Relaxed structures from a DFT study of a Ga dangling bond (backed by two As and one O) near the interface of Al2O3 on cation-terminated In0.5Ga0.5As(001)

They can include metastable forms and reference structures, such as a clean host or a free molecule. Learned potentials proposed many of the starting structures, and made any amorphous part.

A reaction's end (Al58As48Ga28H3In28O98, charge +1), relaxed in r2SCAN:
263
Lattice="11.849 0 0 0 11.7451 0 0.4268 0.5867 31.418" pbc="T T T"
In 6.593 5.645 0.005
Ga 9.139 3.136 0.103
O 7.916 10.628 0.093
Ga 2.729 3.369 0.188
In 11.453 6.664 0.259
In 6.173 0.1 0.43
Ga 9.017 9.315 0.798
Ga 2.94 9.212 0.864
H 0.922 0.997 1.48
As 4.437 4.788 1.508
As 10.309 4.747 1.648
As 7.68 1.847 1.654
As 7.596 7.506 1.731
As 1.594 7.491 1.818
As 10.6 10.815 1.899
As 4.467 10.677 1.995
As 1.945 1.953 2.107
In 5.979 3.321 3.092
Ga 9.062 0.446 3.223
Ga 3.171 6.139 3.199
Ga 8.943 6.119 3.243
In 0.08 3.399 3.258
In 6.063 9.015 3.274
In 0.171 9.139 3.324
Ga 3.166 0.351 3.524
As 7.714 10.586 4.612
As 10.371 1.882 4.728
As 7.584 4.679 4.696
As 1.781 4.752 4.715
As 4.409 7.643 4.73
As 10.358 7.623 4.673
As 4.579 1.86 4.79
As 1.742 10.585 4.821
Ga 9.022 9.12 6.141
In 6.145 0.279 6.181
In 0.1 0.358 6.198
Ga 3.11 3.27 6.208
Ga 8.979 3.276 6.202
In 0.149 6.219 6.179
In 6.04 6.183 6.187
Ga 3.099 9.117 6.251
As 1.732 1.802 7.648
As 10.382 4.731 7.628
As 7.646 7.677 7.622
As 4.49 10.598 7.647
As 10.363 10.586 7.625
As 7.672 1.779 7.677
As 4.455 4.726 7.67
As 1.722 7.665 7.686
Ga 3.097 0.316 9.104
Ga 9.027 0.298 9.13
In 6.051 3.246 9.135
In 11.961 3.252 9.127
Ga 3.086 6.179 9.126
Ga 9.019 6.203 9.086
In 6.049 9.114 9.139
In 11.944 9.131 9.13
As 4.446 1.777 10.581
As 10.388 1.757 10.596
As 1.699 4.744 10.578
As 7.663 4.743 10.562
As 4.459 7.613 10.589
As 10.373 7.626 10.589
As 1.704 10.605 10.559
As 7.656 10.578 10.587
In 6.081 0.335 12.048
Ga 3.061 3.264 12.009
Ga 9.022 3.268 12.024
Ga 3.035 9.078 11.98
Ga 8.991 9.076 12.046
In 11.972 0.29 12.099
In 6.08 6.176 12.094
In 11.966 6.178 12.107
As 4.425 10.535 13.364
As 1.687 1.858 13.496
As 7.66 1.85 13.498
As 4.441 4.687 13.494
As 10.343 10.517 13.508
As 10.386 4.672 13.559
As 7.681 7.624 13.589
As 1.694 7.685 13.558
Ga 3.098 0.298 14.751
Ga 9.013 0.322 14.896
Ga 3.076 6.153 14.937
In 6.005 9.164 14.911
In 5.991 3.222 15.02
In 11.951 3.241 15.123
Ga 9.04 6.095 15.075
In 11.826 9.018 15.082
As 1.633 10.727 16.207
As 4.519 1.492 16.331
As 7.482 10.793 16.308
As 4.513 7.587 16.388
As 10.388 1.601 16.504
As 7.669 4.565 16.53
As 1.792 4.738 16.487
As 10.397 7.461 16.689
Ga 2.91 9.074 17.415
Ga 8.77 9.133 17.499
Ga 3.081 2.925 17.616
In 6.431 6.458 17.794
In 0.441 0.488 18.024
Ga 8.894 2.836 18.009
O 1.534 8.023 18.148
In 6.094 0.408 18.282
In 0.513 6.203 18.307
O 7.389 8.181 18.383
O 1.633 2.137 18.568
O 7.868 1.508 18.919
O 4.348 3.341 18.933
H 9.654 3.726 19.027
O 2.817 10.04 19.093
O 8.758 10.18 19.126
O 3.38 6.031 19.506
O 4.341 0.709 19.59
Al 1.363 8.998 19.59
O 5.737 10.26 19.669
O 0.749 4.633 19.757
Al 4.593 4.849 19.775
O 6.082 5.843 19.785
Al 7.231 9.31 19.756
O 11.506 9.337 19.827
O 11.682 11.763 19.955
Al 1.17 2.963 20.056
Al 10.209 10.648 20.124
Al 4.054 10.796 20.143
O 11.815 6.965 20.469
Al 4.389 2.255 20.559
Al 8.038 1.476 20.738
O 11.486 2.504 20.799
O 6.293 2.199 20.888
O 2.289 8.328 20.946
Al 3.122 6.821 20.992
O 9.601 0.495 21.113
O 2.617 2.934 21.077
Al 0.489 5.517 21.243
O 7.217 8.217 21.189
Al 11.024 8.343 21.33
O 4.777 4.03 21.362
Al 6.222 6.719 21.355
O 9.613 9.555 21.422
O 8.585 3.1 21.488
Al 11.444 0.852 21.628
O 3.22 10.62 21.806
Al 10.316 3.287 21.916
Al 6.727 3.689 21.893
O 7.365 11.919 21.902
O 2.153 5.666 21.993
O 4.575 6.931 21.989
O 4.321 1.212 22.159
O 10.985 4.907 22.219
O 6.951 5.436 22.347
O 1.27 0.919 22.377
Al 3.095 4.076 22.424
O 9.913 7.39 22.466
Al 8.511 8.552 22.489
O 0.36 9.051 22.508
Al 2.18 9.247 22.472
Al 6.005 1.09 22.581
Al 8.995 11.479 22.794
Al 2.898 12.114 22.803
O 10.878 11.445 23.044
O 11.028 2.31 23.223
O 6.537 2.696 23.346
Al 10.301 6.017 23.473
O 1.624 3.743 23.595
O 2.895 8.085 23.639
O 4.177 4.737 23.692
O 8.549 9.957 23.67
Al 1.063 2.057 23.775
Al 3.822 6.545 23.789
O 7.61 7.67 23.821
Al 11.82 10.209 23.807
O 8.841 1.164 23.936
Al 7.301 5.965 24.032
O 1.798 10.312 24.079
O 8.972 5.158 24.229
O 2.81 1.281 24.35
O 11.77 6.342 24.437
O 6.173 12.197 24.353
Al 7.334 1.769 24.587
Al 1.208 5.094 24.723
O 5.281 6.772 24.753
Al 10.331 1.658 24.86
Al 8.167 8.915 25.084
Al 2.402 8.959 25.102
O 12.106 1.459 25.218
Al 5.047 4.657 25.247
O 6.816 4.77 25.247
O 11.015 9.509 25.204
O 2.655 5.917 25.266
O 6.341 9.517 25.383
O 9.469 7.535 25.56
Al 8.547 4.117 25.695
Al 11.404 7.738 25.701
O 10.241 3.33 25.768
Al 6.063 11.204 25.815
Al 3.694 1.45 25.876
Al 5.393 8.131 25.896
O 4.623 3.019 25.975
O 7.826 2.496 26.071
O 1.245 8.282 26.223
O 3.728 8.726 26.229
O 9.759 12.213 26.239
O 1.054 4.279 26.304
O 4.566 11.78 26.522
Al 10.275 10.468 26.642
O 8.579 9.676 26.683
Al 0.743 1.018 26.815
O 4.538 5.327 26.94
Al 2.626 5.068 27.029
O 11.143 6.516 27.047
O 12.115 11.129 26.972
O 2.395 1.461 27.128
Al 11.432 3.644 27.065
Al 9.38 6.614 27.053
O 6.566 7.451 27.093
O 6.933 12.016 27.177
Al 8.449 1.222 27.314
O 8.737 4.999 27.253
Al 2.607 8.051 27.595
Al 4.862 3.628 27.747
O 11.569 2.05 27.851
O 1.924 6.414 27.997
Al 7.631 8.804 28.026
Al 5.609 6.301 28.141
O 10.818 9.39 28.136
O 3.098 3.766 28.244
Al 5.413 12.062 28.332
Al 12.109 6.168 28.448
O 4.168 7.535 28.429
O 4.916 2.052 28.474
O 8.884 2.621 28.53
O 6.293 4.568 28.487
O 8.863 7.428 28.465
O 6.068 9.695 28.462
Al 12.209 10.355 28.514
Al 8.046 4.178 28.715
O 11.764 4.452 28.688
O 1.95 9.485 28.685
Al 3.086 1.894 28.762
O 9.191 12.005 28.761
Al 10.448 1.46 29.136
O 3.709 11.855 29.122
Al 5.195 8.544 29.441
Al 10.003 8.456 29.429
O 8.444 9.464 29.523
O 11.671 11.715 29.567
O 11.423 7.152 29.676
Al 3.014 10.438 29.75
O 6.191 7.091 29.754
Al 8.054 11.122 29.755
O 6.509 12.006 29.823
O 1.729 2.041 29.987
Al 0.661 3.48 30.005
O 8.37 4.723 30.424
O 10.908 2.623 30.564
O 4.174 9.369 30.592
H 4.174 3.197 30.71
O 1.519 4.593 31.054
O 10.525 8.876 31.13
O 2.148 10.804 31.243
In 0.715 12.304 31.3

A reaction's end (Al58As48Ga28H3In28O98, charge +1), relaxed in r2SCAN:
263
Lattice="11.849 0 0 0 11.7451 0 0.4268 0.5867 31.418" pbc="T T T"
In 0.452 0.112 0.03
Ga 9.133 3.128 0.109
O 7.9 10.586 0.122
In 11.423 6.614 0.269
In 6.164 0.041 0.47
Ga 2.398 3.561 0.666
Ga 8.99 9.277 0.846
Ga 2.923 9.178 0.853
As 4.422 4.789 1.463
As 7.676 1.802 1.656
As 10.266 4.718 1.676
As 1.551 7.478 1.817
As 7.545 7.466 1.768
As 1.61 1.623 1.884
As 10.569 10.781 1.888
As 4.432 10.637 2.01
In 5.941 3.254 3.068
Ga 9.03 0.359 3.229
In 11.838 3.226 3.219
Ga 3.071 6.091 3.201
Ga 8.896 6.069 3.267
In 5.994 8.969 3.3
In 0.092 9.112 3.329
Ga 3.049 0.342 3.436
As 7.65 10.534 4.626
As 4.484 1.815 4.73
As 1.692 4.635 4.654
As 7.521 4.626 4.693
As 4.345 7.57 4.729
As 10.308 7.572 4.683
As 10.292 1.802 4.762
As 1.698 10.545 4.798
In 6.056 0.24 6.146
In 0.098 6.134 6.146
Ga 8.97 9.072 6.147
In 11.912 0.297 6.202
Ga 3.054 3.221 6.183
Ga 8.913 3.225 6.209
In 5.989 6.13 6.191
Ga 3.039 9.071 6.236
As 1.689 1.758 7.641
As 10.329 4.68 7.624
As 7.595 7.629 7.623
As 10.316 10.537 7.627
As 4.435 10.55 7.636
As 7.596 1.724 7.662
As 4.397 4.673 7.658
As 1.664 7.601 7.655
Ga 3.053 0.274 9.097
Ga 8.974 0.257 9.116
In 6 3.205 9.129
In 11.92 3.21 9.12
Ga 3.039 6.139 9.112
Ga 8.977 6.161 9.082
In 6.005 9.08 9.131
In 11.904 9.076 9.116
As 1.662 10.559 10.546
As 4.403 1.736 10.577
As 10.343 1.717 10.583
As 1.658 4.707 10.57
As 7.62 4.703 10.554
As 4.417 7.575 10.577
As 10.334 7.585 10.585
As 7.614 10.54 10.583
In 6.05 0.307 12.044
Ga 3.027 3.232 12.002
Ga 8.99 3.236 12.015
Ga 3.004 9.047 11.973
Ga 8.96 9.044 12.038
In 11.938 0.257 12.084
In 6.046 6.148 12.085
In 11.937 6.148 12.103
As 4.395 10.507 13.359
As 1.655 1.827 13.486
As 7.633 1.822 13.493
As 4.413 4.657 13.487
As 10.315 10.487 13.5
As 10.358 4.642 13.553
As 7.653 7.594 13.581
As 1.668 7.656 13.553
Ga 3.077 0.28 14.745
Ga 8.997 0.301 14.889
Ga 3.058 6.13 14.931
In 5.989 9.147 14.902
In 5.97 3.202 15.015
In 11.935 3.223 15.116
Ga 9.02 6.072 15.069
In 11.809 9 15.075
As 1.616 10.711 16.203
As 4.504 1.472 16.328
As 7.468 10.775 16.302
As 4.504 7.567 16.379
As 10.375 1.582 16.498
As 7.65 4.548 16.527
As 1.779 4.719 16.485
As 10.384 7.441 16.683
Ga 2.911 9.065 17.403
Ga 8.768 9.125 17.493
Ga 3.084 2.919 17.62
In 6.429 6.455 17.79
In 0.442 0.49 18.016
Ga 8.889 2.828 18.001
O 1.538 8.014 18.144
In 6.099 0.402 18.278
In 0.508 6.2 18.301
O 7.388 8.176 18.383
O 1.637 2.133 18.575
O 7.867 1.504 18.922
O 4.356 3.342 18.933
H 9.658 3.717 19.013
O 2.831 10.035 19.081
O 8.767 10.177 19.116
O 3.397 6.036 19.501
O 4.354 0.713 19.593
Al 1.375 8.997 19.582
O 5.749 10.264 19.667
O 0.761 4.636 19.757
Al 4.606 4.85 19.774
O 6.097 5.842 19.785
Al 7.242 9.311 19.753
O 11.523 9.346 19.825
O 11.689 11.771 19.949
Al 1.182 2.967 20.061
Al 10.217 10.652 20.117
Al 4.063 10.798 20.136
O 11.827 6.973 20.466
Al 4.405 2.259 20.565
Al 8.047 1.485 20.741
O 11.499 2.511 20.81
O 6.307 2.214 20.895
O 2.299 8.332 20.941
Al 3.137 6.828 20.986
O 9.61 0.503 21.111
O 2.632 2.941 21.08
Al 0.505 5.526 21.24
O 7.232 8.224 21.19
Al 11.04 8.353 21.328
O 4.788 4.039 21.364
Al 6.237 6.726 21.351
O 9.627 9.558 21.411
O 8.602 3.109 21.493
Al 11.46 0.854 21.618
O 3.228 10.63 21.793
Al 10.332 3.298 21.928
Al 6.746 3.703 21.897
O 7.38 11.939 21.92
O 2.168 5.675 21.989
O 4.59 6.942 21.981
O 4.339 1.216 22.166
O 11.004 4.919 22.221
O 1.284 0.933 22.378
Al 3.113 4.088 22.424
O 6.97 5.451 22.35
O 9.933 7.403 22.467
Al 8.531 8.566 22.488
O 0.374 9.064 22.514
Al 2.192 9.259 22.461
Al 6.02 1.107 22.599
Al 9.014 11.504 22.801
Al 2.91 12.118 22.805
O 10.897 11.46 23.033
O 11.046 2.336 23.243
O 6.557 2.716 23.355
Al 10.328 6.035 23.474
O 1.648 3.756 23.602
O 2.916 8.106 23.63
O 4.198 4.757 23.691
O 8.584 9.976 23.666
Al 1.075 2.073 23.775
Al 3.846 6.567 23.785
O 7.637 7.696 23.828
Al 11.841 10.234 23.807
O 8.867 1.179 23.953
Al 7.326 5.992 24.032
O 1.824 10.339 24.065
O 8.999 5.181 24.232
O 2.835 1.292 24.349
O 6.195 0.481 24.377
O 11.797 6.364 24.435
Al 7.361 1.795 24.599
Al 1.232 5.114 24.723
O 5.31 6.806 24.737
Al 10.353 1.683 24.881
Al 8.207 8.946 25.087
Al 2.433 8.987 25.09
O 12.13 1.464 25.223
Al 5.08 4.673 25.233
O 6.844 4.796 25.246
O 11.055 9.556 25.227
O 2.678 5.946 25.258
O 6.383 9.554 25.388
O 9.505 7.57 25.552
Al 8.58 4.145 25.699
Al 11.438 7.77 25.692
O 10.276 3.358 25.783
Al 6.108 11.236 25.845
Al 3.732 1.469 25.863
Al 5.425 8.166 25.88
O 4.667 3.034 25.971
O 7.862 2.527 26.077
O 1.278 8.315 26.212
O 3.76 8.767 26.215
O 9.793 0.503 26.269
O 1.086 4.307 26.31
O 4.609 11.821 26.549
O 8.62 9.706 26.688
Al 10.319 10.505 26.681
Al 0.775 1.051 26.824
O 4.577 5.36 26.913
Al 2.662 5.113 27.021
O 11.173 6.565 27.044
Al 9.409 6.653 27.048
O 12.137 11.175 27.042
O 2.43 1.502 27.112
Al 11.465 3.674 27.08
O 6.598 7.485 27.078
O 6.98 12.053 27.206
O 8.767 5.037 27.25
Al 8.498 1.266 27.35
Al 2.631 8.1 27.589
Al 4.904 3.665 27.728
O 11.614 2.084 27.876
O 1.955 6.456 27.989
Al 7.65 8.843 28.018
Al 5.635 6.337 28.119
O 3.155 3.819 28.236
O 10.845 9.462 28.206
Al 12.141 6.218 28.441
O 4.195 7.564 28.407
O 6.074 9.73 28.438
Al 5.446 12.094 28.35
O 4.952 2.102 28.505
O 8.893 2.657 28.54
O 6.319 4.607 28.481
O 8.886 7.46 28.462
Al 0.39 10.425 28.601
Al 3.108 1.949 28.733
Al 8.071 4.208 28.705
O 11.798 4.502 28.687
O 1.982 9.529 28.687
O 9.258 12.042 28.813
O 3.732 11.907 29.138
Al 10.55 1.452 29.197
Al 10.011 8.479 29.446
Al 5.213 8.577 29.423
O 8.449 9.495 29.513
O 6.215 7.126 29.733
O 11.452 7.188 29.674
O 11.781 11.803 29.685
Al 3.042 10.48 29.758
Al 8.092 11.155 29.777
O 6.541 12.031 29.839
O 1.831 2.189 29.982
Al 0.677 3.544 30.012
O 8.381 4.743 30.422
H 5.223 2.613 30.579
O 10.941 2.68 30.573
O 4.198 9.389 30.585
O 1.432 4.732 31.089
O 10.46 8.808 31.175
O 2.154 10.795 31.246
H 5.192 2.846 31.297
In 7.08 6.264 31.371
